Relaxed surfaces of Sc4SrRu4 (P4/nmm)

Miller indices refer to the conventional cell with roughly a = 4.5 Å, c = 16.7 Å. A slab's termination, or an adsorbate's site, needn't be the most stable one. Unless it was free, the lattice is the bulk crystal's, which may come from another functional.

A (001) slab (8 Ru, 8 Sc and 2 Sr atoms), relaxed in r2SCAN:
18
Lattice="4.5562 0 0 0 4.5562 0 0 0 29.5586" pbc="T T F"
Sr 1.139 1.139 7.751
Sc 3.417 3.417 8.755
Ru 3.417 1.139 9.985
Ru 1.139 3.417 9.985
Sc 1.139 1.139 11.503
Sc 3.417 3.417 11.724
Ru 3.417 1.139 13.19
Ru 1.139 3.417 13.19
Sc 1.139 1.139 14.726
Sc 3.417 3.417 14.832
Ru 3.417 1.139 16.369
Ru 1.139 3.417 16.369
Sc 1.139 1.139 17.834
Sc 3.417 3.417 18.055
Ru 3.417 1.139 19.574
Ru 1.139 3.417 19.574
Sc 1.139 1.139 20.804
Sr 3.417 3.417 21.808
